Relaxed surfaces of Cu2MnAl (Fm-3m)

Miller indices refer to the conventional cell with roughly a = 5.9 Å. A slab's termination, or an adsorbate's site, needn't be the most stable one. Unless it was free, the lattice is the bulk crystal's, which may come from another functional.

A (100) slab (3 Al, 6 Cu and 3 Mn atoms, net moment 11.1 μB), relaxed in RPBE with the first 6 atoms held:
12
Lattice="4.242 0 0 0 4.242 0 0 0 21.7789" pbc="T T F"
Cu 2.121 0 5.907
Cu 0 2.121 5.907
Al 0 0 7.353
Mn 2.121 2.121 7.374
Cu 2.121 0 8.89
Cu 0 2.121 8.89
Mn 0 0 10.341
Al 2.121 2.121 10.373
Cu 2.121 0 11.89
Cu 0 2.121 11.89
Al 0 0 13.323
Mn 2.121 2.121 13.439

A (100) slab with H added as an adsorbate (6 Al, 12 Cu, 1 H and 6 Mn atoms, net moment 22 μB), relaxed in RPBE with the first 12 atoms held:
25
Lattice="4.242 4.242 0 -4.242 4.242 0 0 0 21.7789" pbc="T T F"
Mn -2.121 2.121 5.807
Mn 2.121 2.121 5.807
Al 0 0 5.919
Al 0 4.242 5.919
Cu 0 2.121 7.355
Cu -2.121 4.242 7.355
Cu 2.121 4.242 7.355
Cu 0 6.363 7.355
Mn 0 0 8.89
Al -2.121 2.121 8.89
Al 2.121 2.121 8.89
Mn 0 4.242 8.89
Cu -0.084 2.118 10.376
Cu -2.09 4.209 10.361
Cu 2.124 4.326 10.376
Cu 0.033 6.332 10.361
Mn 2.073 2.169 11.778
Al -4.2 4.2 11.83
Al 0.016 4.226 11.909
Mn -2.163 2.163 12.022
Cu 0.056 2.05 13.328
Cu 2.193 4.186 13.328
Cu -2.127 4.454 13.327
Cu -0.212 6.369 13.327
H -1.666 1.666 13.74
